Relaxed structures from a DFT study of the gas-phase abstraction Al(C2H5)3 + OH → Al(CH3CH)(C2H5)2 + H2O

They can include metastable forms and fragments. Learned potentials proposed many of the starting structures.

The reactants' complex (1 Al, 6 C, 16 H and 1 O atoms, doublet), relaxed in ωB97X-D3(BJ):
24
pbc="F F F"
Al 0.682 -0.159 -0.562
C 1.787 -0.048 1.055
H 1.915 -1.052 1.495
H 2.799 0.241 0.708
C 1.307 0.954 2.114
H 2.013 1.059 2.956
H 0.338 0.656 2.549
H 1.164 1.961 1.687
C -0.016 1.448 -1.457
H 0.859 2.014 -1.833
H -0.481 2.115 -0.709
C -0.992 1.187 -2.613
H -1.901 0.662 -2.271
H -1.33 2.114 -3.108
H -0.538 0.556 -3.395
C -1.403 -0.774 0.551
H -1.548 0.192 1.049
H -1.9 -0.892 -0.42
C -1.089 -1.989 1.354
H -2.026 -2.436 1.742
H -0.593 -2.756 0.739
H -0.451 -1.756 2.219
O 0.859 -1.613 -1.475
H 0.542 -1.687 -2.376
